Relaxed structures: amorphous SiO2/HfO2 with an oxide layer of 75% Ga and 25% Sr

Each slab has the added oxide between SiO2 below and HfO2 above. Learned potentials melted, quenched and relaxed it. DFT then relaxed only its middle, for up to 12 steps.

A slab (Ga6Hf24O107Si24Sr2), relaxed in r2SCAN:
163
Lattice="10.5 0 0 0 10.5 0 0 0 29" pbc="T T F"
O 6.974 1.133 5.316
O 1.548 0.157 5.54
O 4.211 0.313 5.496
O 9.504 0.503 5.506
O 8.792 3.213 5.505
Si 8.408 1.641 5.904
O 10.424 8.464 6.033
Si 5.689 0.572 6.166
Si 2.854 0.858 6.212
O 9.564 5.928 6.154
Si 0.152 10.073 6.199
O 3.076 2.492 6.287
O 7.142 5.053 6.432
Si 8.686 4.574 6.451
O 6.045 9.573 6.66
Si 9.586 7.378 6.931
O 4.683 4.481 7.049
O 8.088 7.968 7.03
O 5.433 1.809 7.203
Si 4.251 2.934 7.348
O 8.391 1.663 7.539
Si 5.97 5.375 7.496
O 5.741 6.997 7.575
Si 6.633 8.383 7.573
O 2.651 0.529 7.822
O 0.215 10.229 7.835
O 0.504 2.255 7.877
O 9.149 4.119 7.944
Si 9.465 2.589 8.341
Si 1.196 0.878 8.456
O 10.138 7.206 8.464
O 3.826 2.789 8.888
O 6.43 4.784 8.932
O 6.766 9.087 9.015
O 4.266 9.31 9.625
Si 0.06 8.005 9.839
O 1.692 8.379 9.844
O 9.29 2.095 9.883
O 1.194 0.728 10.037
Si 5.803 9.59 10.195
Si 3.557 3.456 10.343
O 2.592 4.761 10.359
Si 6.006 5.026 10.437
O 5.263 6.453 10.441
O 9.698 9.22 10.388
Si 3.001 8.965 10.581
O 6.284 0.572 10.681
Ga 9.985 0.571 10.726
O 5.003 3.878 10.959
O 0.161 6.689 10.957
O 2.975 2.328 11.342
O 7.325 5.091 11.332
Ga 2.048 6.087 11.42
O 3.341 7.562 11.578
O 5.786 8.72 11.574
O 3.03 10.125 11.669
Si 5.058 7.298 11.805
Si 6.479 1.204 12.191
Si 3.388 1.077 12.283
O 7.192 2.678 12.289
O 9.465 4.382 12.387
Si 10.063 5.954 12.418
O 9.906 0.881 12.542
Si 7.82 4.148 12.547
O 4.947 1.276 12.751
O 1.098 5.635 12.931
O 7.397 0.29 13.139
O 5.532 6.523 13.076
O 9.002 6.892 13.123
O 2.486 1.134 13.589
Si 8.879 0.584 13.815
Sr 0.562 2.831 13.752
Ga 7.28 6.711 13.923
O 7.382 4.782 13.978
O 6.838 8.356 14.516
O 8.862 1.935 14.713
O 9.378 9.814 14.697
O 2.663 3.181 15.109
O 4.225 9.325 15.091
Ga 3.248 1.413 15.223
Si 5.652 8.593 15.572
Sr 6.633 3.118 15.695
O 1.297 8.109 15.905
Ga 2.668 9.251 16.031
O 1.847 0.525 16.087
O 5.174 7.123 16.064
Hf 9.891 8.535 16.102
O 4.786 1.454 16.18
O 8.712 6.941 16.22
Si 3.032 3.909 16.486
O 4.565 4.396 16.587
O 2.082 5.162 16.717
O 6.276 9.545 16.788
Ga 5.066 0.228 17.518
O 10.12 10.114 17.629
O 2.765 2.746 17.71
O 6.948 4.77 17.663
Hf 5.133 6.06 17.7
O 3.265 9.904 17.755
O 6.941 1.991 17.921
O 10.289 2.182 18.023
O 10.21 5.005 18.022
Hf 1.441 0.93 18.082
O 10.296 7.561 18.051
Hf 8.484 6.138 18.159
Hf 1.399 6.217 18.228
O 3.312 7.123 18.171
O 6.726 7.237 18.232
Hf 8.62 1.038 18.317
O 4.899 4.711 19.341
O 5.206 10.007 19.263
Hf 6.685 3.511 19.387
Hf 10.295 3.64 19.513
Hf 3.314 8.677 19.488
O 8.354 9.935 19.468
O 1.456 9.999 19.511
Hf 3.338 3.43 19.617
O 1.683 4.746 19.59
Hf 6.683 8.671 19.58
Hf 10.235 8.858 19.553
O 8.429 4.609 19.711
O 1.576 2.156 19.945
O 8.603 2.126 19.978
O 4.993 2.27 19.997
O 8.594 7.425 19.969
O 1.492 7.517 19.982
O 4.977 7.569 20.08
O 3.264 3.37 21.647
O 6.775 3.368 21.649
O 10.271 3.37 21.65
O 3.267 8.618 21.642
O 6.775 8.618 21.644
O 10.27 8.619 21.643
O 3.266 0.841 21.841
O 6.772 0.841 21.839
O 10.268 0.842 21.844
O 3.27 6.09 21.842
O 6.768 6.089 21.838
O 10.267 6.089 21.842
Hf 1.517 1.957 22.133
Hf 5.019 1.955 22.126
Hf 8.52 1.959 22.131
Hf 1.517 7.204 22.124
Hf 5.02 7.205 22.127
Hf 8.519 7.206 22.125
Hf 3.267 4.619 23.233
Hf 6.768 4.621 23.233
Hf 10.268 4.619 23.235
Hf 3.267 9.866 23.229
Hf 6.77 9.87 23.229
Hf 10.268 9.866 23.23
O 1.52 3.323 23.609
O 5.015 3.324 23.597
O 8.523 3.324 23.608
O 1.521 8.569 23.599
O 5.019 8.573 23.597
O 8.521 8.573 23.6
O 1.517 0.512 23.659
O 5.019 0.514 23.651
O 8.518 0.516 23.658
O 1.517 5.766 23.657
O 5.02 5.766 23.659
O 8.514 5.768 23.656

A slab (Ga6Hf24O107Si24Sr2), relaxed in r2SCAN:
163
Lattice="10.5 0 0 0 10.5 0 0 0 28" pbc="T T F"
O 3.003 5.303 5.022
O 2.218 7.992 5.056
O 0.328 6.162 5.255
O 0.389 10.054 5.292
O 3.007 0.001 5.585
O 3.948 2.685 5.576
Si 1.937 6.441 5.56
O 8.006 0.011 5.713
O 5.602 4.932 5.802
O 9.13 8.247 5.781
Si 1.809 9.397 5.817
Si 4.059 4.326 5.868
O 8.254 5.712 6.02
Si 9.542 6.713 6.133
Si 9.46 9.825 6.076
Si 3.913 1.186 6.295
O 5.473 0.71 6.45
Si 6.841 5.403 6.8
Si 6.946 0.243 6.957
O 2.064 6.485 7.185
O 3.537 4.511 7.349
O 1.465 8.93 7.38
O 6.519 6.773 7.623
O 9.767 10.467 7.566
O 3.166 1.264 7.74
O 10.076 6.903 7.66
O 6.835 9.361 7.827
O 7.665 1.368 7.908
O 7.048 4.171 7.855
Si 1.074 7.456 8.021
Si 9.141 1.09 8.582
Si 6.793 7.977 8.682
O 10.055 2.446 8.818
Si 3.767 5.184 8.799
O 3.925 6.795 8.839
Si 3.167 0.436 9.181
O 3.49 9.338 9.329
Si 6.617 4.247 9.444
O 5.045 4.514 9.487
O 8.172 7.748 9.489
O 0.043 4.893 9.572
O 1.278 7.285 9.594
O 1.639 0.543 9.774
O 2.533 4.871 9.764
O 5.728 8.21 9.847
Si 4.152 7.968 9.925
O 8.92 0.419 10.049
Si 10.31 3.406 10.106
O 4.162 1.213 10.191
O 7.381 5.427 10.248
Si 1.257 5.77 10.195
O 6.911 2.913 10.323
Si 8.069 6.79 10.804
O 1.133 2.83 10.927
Si 1.346 1.237 11.188
O 9.211 3.453 11.271
O 3.818 7.404 11.43
O 9.451 6.605 11.537
Si 9.011 0.37 11.659
Si 7.727 2.975 11.736
Si 4.243 1.495 11.814
O 1.343 5.857 11.765
O 7.114 7.466 11.935
O 0.075 0.704 12.017
O 2.579 0.973 12.24
O 4.311 3.018 12.173
O 8.016 1.471 12.327
O 8.723 9.457 12.322
O 5.238 0.511 12.577
Ga 0.257 7.02 12.708
O 0.969 8.66 12.806
O 7.108 3.841 12.926
Sr 2.438 4.143 12.867
Si 3.918 7.319 13.075
Si 7.769 8.402 13.081
O 3.695 8.853 13.544
O 5.314 6.648 13.655
Ga 5.996 4.936 13.909
O 2.819 6.439 13.872
Hf 1.875 9.976 13.87
O 6.654 9.147 13.984
Ga 5.013 10.047 14.147
O 8.42 7.551 14.298
O 0.268 6.138 14.361
O 3.612 0.627 14.86
O 1.983 3.133 14.944
O 4.962 3.763 14.9
O 0.693 0.619 14.993
O 9.495 3.601 15.042
O 7.268 5.465 15.172
Ga 9.159 5.497 15.152
Ga 1.715 6.873 15.328
Sr 7.294 2.638 15.397
O 1.526 8.742 15.502
Hf 6.611 7.588 15.572
Hf 3.703 2.489 15.738
Hf 0.357 2.493 15.873
O 5.2 9.202 15.901
O 5.344 1.568 16.835
O 9.624 5.988 16.82
O 5.293 6.55 16.809
O 9.716 0.919 16.939
O 2.456 6.363 16.932
O 2.308 1.179 17.022
Hf 0.867 10.087 16.991
O 7.542 7.926 17.273
O 3.139 3.614 17.408
Hf 4.332 10.236 17.422
Ga 4.108 5.239 17.535
O 7.81 2.984 17.723
O 0.431 3.12 17.828
O 2.612 9.266 17.931
O 0.167 8.52 18.02
O 5.418 4.204 18.373
Hf 9.297 7.018 18.357
Hf 9.241 1.942 18.617
Hf 6.009 2.407 18.644
Hf 5.951 7.308 18.625
Hf 2.078 7.431 18.639
O 5.368 9.167 18.599
Hf 2.17 2.304 18.698
O 4.071 1.244 19.082
O 3.959 6.449 19.08
O 0.669 0.912 19.151
O 7.558 0.993 19.226
O 0.564 6.236 19.183
O 7.593 6.272 19.21
O 2.327 2.227 20.809
O 5.824 2.228 20.805
O 9.325 2.229 20.806
O 2.327 7.474 20.792
O 5.83 7.478 20.791
O 9.334 7.475 20.79
O 2.33 4.945 20.992
O 5.828 4.948 20.984
O 9.329 4.947 20.99
O 2.328 10.2 20.996
O 5.827 10.201 21
O 9.33 10.201 20.994
Hf 0.579 0.816 21.288
Hf 4.077 0.817 21.292
Hf 7.579 0.817 21.289
Hf 0.58 6.062 21.272
Hf 4.079 6.064 21.271
Hf 7.579 6.066 21.27
Hf 2.329 3.48 22.39
Hf 5.828 3.483 22.386
Hf 9.327 3.481 22.388
Hf 2.328 8.723 22.38
Hf 5.829 8.726 22.382
Hf 9.33 8.724 22.378
O 0.578 7.426 22.748
O 4.082 7.432 22.743
O 7.581 7.433 22.743
O 0.574 2.182 22.763
O 4.08 2.185 22.766
O 7.576 2.187 22.761
O 0.579 4.625 22.806
O 4.08 4.629 22.806
O 7.575 4.631 22.804
O 0.578 9.869 22.81
O 4.075 9.872 22.815
O 7.582 9.873 22.81

A slab (Ga6Hf24O107Si24Sr2), relaxed in r2SCAN:
163
Lattice="10.5 0 0 0 10.5 0 0 0 29" pbc="T T F"
O 5.545 3.432 5.448
O 0.218 3.483 5.443
O 7.656 1.917 5.517
O 2.867 2.865 5.482
O 0.972 0.906 5.58
O 0.403 8.743 5.637
O 8.999 10.304 5.637
O 10.279 6.094 5.754
O 8.203 4.44 5.853
Si 1.363 2.436 5.97
Si 7.058 3.302 6.065
Si 9.795 4.607 6.204
O 2.228 7.192 6.167
Si 0.024 10.211 6.158
Si 4.264 2.882 6.328
Si 7.805 0.562 6.382
Si 0.621 7.326 6.377
O 6.435 10.212 6.378
O 4.045 9.175 6.627
O 4.459 1.349 6.856
Si 3.308 7.849 7.175
Si 5.028 10.358 7.16
O 4.31 6.599 7.465
O 1.403 2.57 7.592
O 6.815 3.069 7.636
O 4.238 3.925 7.585
O 10.083 4.404 7.815
O 0.079 10.281 7.796
O 8.265 0.832 7.927
O 2.075 5.135 7.997
O 0.199 7.421 7.962
Si 3.682 5.298 8.219
Si 1.043 3.939 8.392
O 2.537 8.238 8.564
O 5.268 10.115 8.739
Si 9.358 0.05 8.848
Si 6.535 3.181 9.211
Si 1.121 7.766 9.279
O 8.651 9.156 9.255
O 6.502 4.786 9.482
O 5.113 2.471 9.616
O 3.947 5.56 9.798
O 1.183 3.548 9.92
O 9.921 0.949 10.049
O 1.314 6.401 10.166
O 7.806 6.861 10.231
O 7.585 2.585 10.281
O 4.523 8.178 10.326
Si 5.208 9.629 10.265
Si 7.982 8.43 10.507
O 0.579 8.755 10.471
Si 7.012 5.562 10.794
Si 4.372 6.677 10.902
O 6.688 9.342 10.921
O 4.49 0.317 11.105
Si 4.656 1.956 11.081
Si 1.744 3.308 11.401
O 3.23 2.652 11.46
Si 10.099 1.213 11.626
O 5.742 6.189 11.601
Si 1.706 6.267 11.735
O 7.774 4.542 11.8
O 8.883 8.511 11.841
Si 7.457 2.857 11.982
O 3.217 6.769 12.012
O 0.66 2.329 12.075
O 5.854 2.326 12.124
Si 0.001 8.723 12.133
O 1.608 4.721 12.175
O 8.639 1.619 12.261
O 0.149 10.376 12.344
O 0.761 7.292 12.569
Sr 7.867 10.158 13.623
O 7.476 3.138 13.737
O 9.915 8.719 13.945
O 9.732 5.282 14.485
Ga 8.02 4.682 14.614
O 2.753 5.331 14.592
O 6.38 5.612 14.712
O 6.098 8.991 14.702
Ga 9.691 7.119 14.756
Ga 6.635 2.578 15.339
O 4.884 3.187 15.347
O 3.502 0.356 15.447
Ga 6.393 7.349 15.404
O 6.807 0.815 15.514
Hf 4.407 5.176 15.62
Sr 1.48 9.25 15.573
Hf 1.301 4.961 15.831
O 4.56 7.18 15.871
O 8.194 7.314 15.949
O 0.45 7.003 16.105
Hf 5.259 10.207 16.116
Ga 3.523 2.09 16.167
O 2.005 3.066 16.152
O 7.948 3.612 16.208
O 2.683 5.586 17.191
O 4.869 1.49 17.411
O 0.043 4.988 17.596
O 5.218 5.346 17.573
O 2.603 8.596 17.561
O 5.391 8.831 17.592
O 10.397 9.178 17.587
Hf 9.399 7.085 17.769
O 9.925 1.726 17.874
Hf 9.025 3.597 18.027
Hf 3.937 7.164 17.954
O 8.116 5.591 18.419
Ga 9.151 10.426 18.353
O 7.366 0.345 18.64
O 8.188 8.427 18.65
O 7.322 3.205 18.938
O 2.165 0.259 19.027
Hf 1.363 8.923 19.136
Hf 5.86 1.764 19.164
O 2.2 3.444 19.153
Hf 6.289 5.073 19.194
Hf 1.395 5.235 19.244
Hf 1.048 1.837 19.273
Hf 6.421 8.997 19.294
O 2.568 6.927 19.484
O 10.49 7.041 19.496
O 5.386 7.077 19.588
O 5.017 3.54 19.762
O 10.192 3.613 19.756
O 5.105 10.496 19.81
O 10.267 10.478 19.819
O 1.018 1.788 21.369
O 6.267 1.787 21.367
O 1.02 5.289 21.37
O 6.27 5.289 21.369
O 1.019 8.788 21.368
O 6.269 8.788 21.369
O 3.74 1.786 21.563
O 8.991 1.786 21.562
O 3.74 5.284 21.564
O 8.991 5.285 21.564
O 3.741 8.784 21.564
O 8.991 8.785 21.564
Hf 4.854 0.035 21.851
Hf 10.104 0.035 21.851
Hf 4.854 3.535 21.852
Hf 10.106 3.534 21.852
Hf 4.856 7.035 21.853
Hf 10.105 7.036 21.852
Hf 2.269 1.784 22.952
Hf 7.518 1.784 22.952
Hf 2.269 5.283 22.955
Hf 7.519 5.283 22.954
Hf 2.269 8.782 22.954
Hf 7.519 8.783 22.952
O 0.973 0.037 23.326
O 6.222 0.039 23.325
O 0.972 3.537 23.326
O 6.223 3.537 23.324
O 0.972 7.039 23.328
O 6.222 7.038 23.328
O 3.414 0.033 23.375
O 8.664 0.033 23.375
O 3.415 3.534 23.378
O 8.665 3.533 23.377
O 3.413 7.031 23.377
O 8.663 7.033 23.376

A slab (Ga6Hf24O107Si24Sr2), relaxed in r2SCAN:
163
Lattice="10.5 0 0 0 10.5 0 0 0 29" pbc="T T F"
O 1.528 5.65 5.422
O 10.086 7.745 5.522
O 2.357 2.89 5.624
O 7.409 8.107 5.61
O 4.692 8.739 5.563
O 2.846 0.21 5.671
O 0.362 1.265 5.697
O 3.949 4.829 6.047
O 2.122 8.178 6.042
Si 0.961 7.053 6.104
O 8.904 10.155 6.091
Si 1.901 1.433 6.186
Si 2.369 4.428 6.177
Si 8.849 8.543 6.243
O 8.444 2.309 6.323
O 6.804 4.389 6.336
Si 3.306 9.261 6.27
Si 5.981 8.136 6.373
Si 9.491 1.085 6.543
Si 5.364 5.053 6.817
O 5.612 6.641 6.857
Si 8.04 3.655 7.146
O 9.398 4.539 7.398
O 1.598 4.3 7.633
O 0.579 6.617 7.621
O 6.166 9.104 7.681
O 1.927 1.31 7.818
O 8.875 8.168 7.817
O 3.611 9.394 7.869
O 9.86 1.13 8.13
Si 0.256 5.11 8.136
O 5.057 4.369 8.248
O 7.438 3.297 8.623
Si 4.966 9.235 8.76
Si 0.757 1.27 8.935
Si 5.986 3.565 9.245
Si 8.778 8.045 9.44
O 5.086 2.261 9.457
O 4.772 7.821 9.552
O 0.209 4.877 9.695
O 1.183 0.055 9.911
O 2.155 8.101 9.859
O 0.906 2.457 10.014
O 8.907 6.508 10.001
O 10.074 8.738 10.041
O 4.975 10.323 10.002
O 3.202 5.724 10.133
O 7.476 8.566 10.295
Si 3.482 7.293 10.383
Si 4.677 1.29 10.633
O 6.259 4.279 10.639
Si 1.054 9.075 10.552
Ga 1.62 5.162 10.736
O 3.144 1.388 11.169
Si 1.722 2.172 11.385
Si 9.493 6.351 11.546
O 2.071 3.725 11.848
Si 6.993 5.02 11.823
O 0.596 6.293 11.869
O 6.496 6.529 11.855
Si 7.269 8.022 11.877
O 5.528 1.656 11.984
O 3.627 7.553 11.982
O 8.635 4.995 12.059
O 1.253 9.004 12.139
O 8.802 7.577 12.372
O 0.846 1.538 12.563
O 6.514 8.967 12.855
Ga 2.062 7.559 13.014
O 6.667 3.992 13.097
Sr 4.365 9.801 13.132
Si 5.638 2.667 13.299
O 4.243 3.369 13.625
Ga 2.55 4.056 13.651
Si 0.341 1.991 14.065
O 9.248 2.442 14.052
O 2.351 5.828 14.123
O 6.367 1.747 14.412
O 2.765 8.496 14.423
Hf 8.401 4.491 14.484
O 10.131 5.217 14.506
O 1.382 3.103 14.622
O 7.426 6.224 14.94
O 0.354 0.771 15.112
O 8.416 9.82 15.149
O 3.813 0.331 15.279
Sr 4.659 6.244 15.403
Hf 8.265 1.187 15.633
Hf 8.227 7.956 15.712
Hf 0.886 6.078 15.841
Ga 5.142 1.344 15.979
O 10.085 7.508 15.983
O 8.053 3.484 16.151
Hf 3.071 9.122 16.292
O 5.104 3.094 16.419
O 4.96 8.41 16.376
O 2.415 7.11 16.665
O 6.642 0.529 16.773
Ga 0.83 1.095 16.872
O 9.612 1.782 17.192
O 1.159 9.775 17.311
O 0.166 4.997 17.429
O 7.479 8.121 17.547
O 4.369 5.409 17.645
O 2.091 1.948 17.826
Ga 5.858 9.361 17.845
O 4.112 10.272 17.905
Hf 8.982 3.683 17.964
O 7.459 5.144 17.978
Hf 5.63 3.911 18.115
O 7.699 2.376 18.96
Hf 3.395 1.19 19.057
O 5.508 7.799 19.116
Hf 0.55 9.159 19.116
O 4.757 2.599 19.196
Hf 0.492 6.019 19.249
Hf 3.836 6.502 19.207
Hf 7.285 6.748 19.177
O 9.649 7.576 19.177
O 1.871 7.666 19.216
O 6.331 10.459 19.476
Si 7.658 0.893 19.641
O 9.056 0.004 19.661
O 9.375 4.818 19.704
O 2.293 5.168 19.71
O 5.681 5.342 19.775
O 2.057 10.317 19.816
O 0.465 1.098 21.355
O 3.966 1.096 21.357
O 7.468 1.099 21.357
O 0.468 6.346 21.355
O 3.967 6.346 21.352
O 7.466 6.349 21.355
O 0.471 3.82 21.551
O 3.969 3.82 21.552
O 7.469 3.821 21.55
O 0.473 9.071 21.553
O 3.969 9.07 21.553
O 7.469 9.072 21.551
Hf 2.22 4.935 21.839
Hf 5.719 4.935 21.838
Hf 9.22 4.935 21.837
Hf 2.221 10.185 21.842
Hf 5.719 10.185 21.842
Hf 9.221 10.185 21.84
Hf 0.469 2.348 22.94
Hf 3.969 2.35 22.942
Hf 7.469 2.35 22.94
Hf 0.47 7.598 22.939
Hf 3.969 7.597 22.939
Hf 7.468 7.599 22.939
O 2.217 1.057 23.312
O 5.719 1.056 23.312
O 9.219 1.053 23.312
O 2.221 6.306 23.309
O 5.717 6.305 23.309
O 9.218 6.303 23.309
O 2.22 3.498 23.369
O 5.72 3.497 23.366
O 9.219 3.494 23.363
O 2.22 8.747 23.371
O 5.719 8.746 23.367
O 9.22 8.743 23.363

A slab (Ga6Hf24O107Si24Sr2), relaxed in r2SCAN:
163
Lattice="10.5 0 0 0 10.5 0 0 0 29" pbc="T T F"
O 2.196 9.582 5.411
O 3.457 1.497 5.551
O 4.907 9.695 5.57
O 2.229 6.995 5.696
O 3.56 4.339 5.794
O 10.252 8.343 5.927
Si 3.481 10.419 5.982
Si 1.383 8.343 6.13
O 7.583 8.795 6.181
Si 3.714 2.834 6.48
Si 2.72 5.62 6.46
Si 6.082 9.27 6.646
O 10.402 2.577 6.691
O 9.355 0.16 6.766
O 1.267 4.969 6.781
Si 9.071 9.065 6.838
O 5.261 2.635 7.001
O 6.335 0.138 7.462
Si 9.438 1.567 7.547
Si 0.986 3.529 7.455
O 5.471 8.047 7.51
O 2.467 2.821 7.577
O 3.37 10.364 7.622
O 7.912 2.169 7.7
O 3.667 6.087 7.707
O 1.453 8.596 7.736
Si 6.341 1.71 7.817
O 9.073 8.654 8.426
Si 4.519 7.212 8.519
Si 2.511 9.425 8.64
O 0.241 3.894 8.828
O 10.253 1.353 8.941
O 9.43 6.233 9.167
O 3.45 8.221 9.23
O 7.628 4.687 9.34
O 6.073 1.65 9.434
Si 9.352 4.677 9.523
O 5.295 6.222 9.547
Si 8.938 7.65 9.612
O 1.826 10.437 9.659
O 7.417 7.388 10.034
Si 6.771 5.88 10.13
Si 0.762 1.036 10.191
O 1.385 2.415 10.795
O 9.892 8.136 10.8
O 4.357 0.339 10.977
Si 5.749 1.22 10.959
O 9.409 4.352 11.074
O 0.248 0.29 11.565
O 5.547 2.607 11.745
O 6.715 5.596 11.716
O 6.8 0.262 11.836
Si 1.324 3.23 12.222
O 1.163 4.875 12.21
Si 9.49 7.885 12.342
O 2.516 9.351 12.254
Si 4.028 10.002 12.333
O 8.03 8.512 12.506
O 5.192 8.848 12.489
Si 9.886 4.677 12.628
Si 1.044 9.983 12.716
O 9.658 6.349 12.788
Si 6.729 9.432 12.833
O 2.675 2.794 13.029
O 10.393 3.069 13.008
O 0.26 8.609 13.074
Ga 4.602 3.023 13.164
Si 6.866 5.336 13.302
Sr 2.077 6.839 13.445
O 8.099 4.248 13.476
O 4.057 0.472 13.613
O 5.332 4.774 13.676
O 1.192 0.247 14.141
O 7.172 6.535 14.31
O 6.806 9.518 14.443
Ga 2.703 1.507 14.621
O 4.479 2.621 14.932
O 10.255 4.862 15.019
O 9.562 8.71 15.415
Hf 8.592 3.79 15.52
O 2.762 5.556 15.451
O 2.004 8.208 15.507
Hf 7.848 7.958 15.693
Ga 0.696 9.519 15.693
O 8.987 1.91 15.771
O 1.85 2.773 15.778
Hf 4.831 4.566 15.773
Sr 5.418 0.274 15.876
Ga 1.282 4.472 15.898
O 6.68 4.113 16.018
O 3.004 0.556 16.194
O 4.879 6.451 16.582
Hf 2.662 7.04 17.029
O 8.44 6.591 17.064
O 0.338 0.033 17.188
O 7.127 9.027 17.304
O 3.987 3.647 17.446
Hf 2.607 1.899 17.556
O 8.839 3.763 17.556
O 1.228 5.284 17.62
Hf 9.415 1.64 17.692
O 4.055 8.597 17.681
O 0.847 7.912 17.888
O 7.297 1.276 17.953
O 0.702 2.528 18.041
O 4.591 1.169 18.146
Ga 9.774 6.995 18.205
Ga 5.339 7.116 18.273
O 3.576 6.216 18.826
Si 6.001 1.519 18.869
O 2.302 0.421 19.032
O 6.144 5.474 18.972
Hf 0.699 9.598 19.104
O 9.38 0.232 19.213
Hf 0.598 4.126 19.203
Hf 7.935 4.529 19.18
Hf 7.657 9.598 19.16
Hf 4.277 4.477 19.255
Hf 3.987 9.769 19.287
O 9.592 5.605 19.442
O 6.008 2.977 19.609
O 5.938 8.23 19.649
O 9.303 8.28 19.563
O 2.521 3.363 19.66
O 9.36 3.018 19.762
O 2.436 8.543 19.807
O 6.008 0.254 19.872
O 0.698 9.488 21.341
O 4.194 9.487 21.341
O 7.697 9.488 21.343
O 0.698 4.24 21.359
O 4.197 4.238 21.361
O 7.699 4.24 21.36
O 4.202 1.714 21.55
O 0.698 6.961 21.542
O 4.199 6.962 21.544
O 7.699 6.961 21.543
O 0.699 1.717 21.55
O 7.701 1.716 21.551
Hf 2.451 2.831 21.846
Hf 5.95 2.83 21.847
Hf 9.45 2.832 21.846
Hf 2.449 8.079 21.826
Hf 5.949 8.079 21.826
Hf 9.449 8.077 21.826
Hf 0.7 0.242 22.929
Hf 4.2 0.24 22.929
Hf 7.701 0.242 22.93
Hf 0.699 5.498 22.939
Hf 4.199 5.499 22.94
Hf 7.698 5.498 22.94
O 2.447 4.206 23.315
O 5.949 4.207 23.314
O 9.447 4.206 23.315
O 2.45 9.453 23.294
O 5.948 9.453 23.293
O 9.452 9.451 23.294
O 2.45 1.392 23.366
O 5.952 1.391 23.368
O 9.45 1.39 23.368
O 2.448 6.648 23.359
O 5.949 6.649 23.361
O 9.448 6.647 23.361

A slab (Ga6Hf24O107Si24Sr2), relaxed in r2SCAN:
163
Lattice="10.5 0 0 0 10.5 0 0 0 29" pbc="T T F"
O 2.8 1.732 5.311
O 3.78 4.45 5.405
O 2.109 9.531 5.544
O 5.702 6.305 5.66
O 2.849 6.98 5.737
Si 3.501 2.99 6.094
Si 4.111 5.93 6.055
O 8.087 7.658 6.13
Si 2.239 0.499 6.242
O 0.204 7.961 6.442
Si 1.842 8.138 6.386
O 8.111 5.045 6.532
Si 7.133 6.383 6.532
O 4.866 2.257 6.584
O 9.102 10.183 6.647
O 0.777 1.049 6.669
Si 9.228 8.556 6.899
O 8.94 2.442 6.957
Si 9.775 1.052 7.256
O 2.535 3.349 7.358
O 3.264 0.193 7.523
Si 8.142 3.76 7.558
O 4.159 5.885 7.679
O 6.579 3.515 7.835
O 2.259 8.384 7.954
Si 5.511 2.351 8.058
O 6.653 6.576 8.074
O 4.837 8.443 8.088
Si 3.508 9.333 8.417
Si 5.133 6.892 8.523
O 8.918 8.432 8.49
O 6.283 1.079 8.704
O 9.939 0.973 8.876
Si 2.794 3.078 8.928
O 4.367 2.756 9.127
O 8.663 4.085 9.068
O 1.69 2.115 9.547
O 2.698 4.507 9.72
O 3.498 9.712 9.958
Si 0.222 1.693 10.108
O 5.137 6.237 10.105
Si 8.568 8.563 10.088
Si 6.785 0.791 10.237
O 7.746 10.017 10.287
O 7.398 7.431 10.362
Si 8.364 3.522 10.547
O 7.39 2.224 10.732
O 9.88 2.907 10.798
Si 3.479 5.348 10.882
Si 6.654 6.229 11.091
O 9.766 8.32 11.065
O 5.453 0.547 11.202
O 0.582 0.577 11.216
O 7.517 4.818 11.198
O 2.638 6.588 11.311
Si 4.183 10.037 11.374
O 4.289 4.433 11.872
O 4.561 8.674 12.1
O 3.064 0.357 12.225
Sr 0.901 7.517 12.505
Si 1.467 0.632 12.558
O 6.276 6.748 12.573
O 1.539 2.085 13.226
Sr 4.218 2.587 13.188
Si 5.4 7.945 13.286
O 9.277 3.084 13.382
O 0.769 9.976 13.498
O 6.245 9.098 14.033
O 4.367 7.075 14.224
O 6.856 1.833 14.312
Si 8.062 2.957 14.44
Ga 0.274 2.602 14.535
O 8.921 10.359 14.644
O 7.138 4.264 14.844
O 3.058 9.567 14.902
Si 10.486 10.244 14.946
O 1.474 6.784 15.079
Hf 7.018 10.436 15.333
O 1.43 3.783 15.392
O 0.697 1.041 15.616
O 4.441 4.638 15.602
Si 4.55 6.258 15.608
O 4.099 1.966 15.694
O 9.079 2.745 15.724
O 9.245 6.393 15.921
Ga 2.284 8.244 15.852
Ga 7.616 5.615 16.044
O 0.319 9.013 15.993
O 6.072 6.691 16.116
Ga 3.736 0.123 16.207
Hf 0.667 5.455 16.385
Hf 5.717 3.102 16.52
Ga 2.794 3.265 16.624
O 7.657 8.941 16.564
O 5.394 9.885 16.63
O 3.607 6.97 16.761
O 6.957 1.636 16.962
Hf 9.339 8.169 17.237
O 9.36 0.39 17.406
O 7.084 4.438 17.431
Ga 6.181 8.162 17.414
O 2.647 9.659 17.528
O 10.172 4.122 17.592
O 2.409 4.871 17.588
O 2.414 1.765 17.697
Hf 8.799 2.315 17.696
O 0.4 6.832 17.858
Hf 0.783 0.364 18.036
O 4.572 3.185 18.119
O 7.707 7.029 18.229
O 4.91 7.965 18.743
O 10.34 9.05 18.841
Hf 3.529 6.18 18.857
O 10.443 1.919 18.972
Hf 7.396 5.216 19.296
O 8.452 3.444 19.41
Hf 3.702 9.458 19.382
Hf 3.455 2.094 19.479
Hf 0.22 3.873 19.536
O 2.458 7.84 19.579
O 4.895 0.525 19.807
O 5.344 5.54 19.751
Hf 0.485 7.383 19.762
O 2.135 0.328 19.857
O 1.692 5.63 19.953
O 9.303 5.844 19.984
O 1.964 3.087 20.06
O 0.191 4.236 21.596
O 3.691 4.235 21.593
O 7.191 4.234 21.595
O 0.19 9.485 21.592
O 3.692 9.483 21.593
O 7.191 9.484 21.594
O 0.191 1.512 21.79
O 3.691 1.511 21.789
O 7.192 1.512 21.791
O 0.192 6.763 21.787
O 3.691 6.762 21.791
O 7.193 6.761 21.79
Hf 1.94 0.399 22.075
Hf 5.441 0.399 22.078
Hf 8.94 0.4 22.077
Hf 1.941 5.649 22.078
Hf 5.441 5.649 22.078
Hf 8.942 5.649 22.078
Hf 0.192 2.985 23.178
Hf 3.692 2.985 23.176
Hf 7.191 2.986 23.178
Hf 0.192 8.234 23.176
Hf 3.692 8.235 23.178
Hf 7.193 8.234 23.177
O 1.94 9.53 23.548
O 1.94 1.838 23.601
O 5.441 1.839 23.602
O 8.942 1.84 23.603
O 1.944 4.279 23.55
O 5.437 4.28 23.551
O 8.938 4.281 23.552
O 1.94 7.089 23.603
O 5.442 7.089 23.602
O 8.944 7.088 23.603
O 5.441 9.529 23.551
O 8.94 9.529 23.55
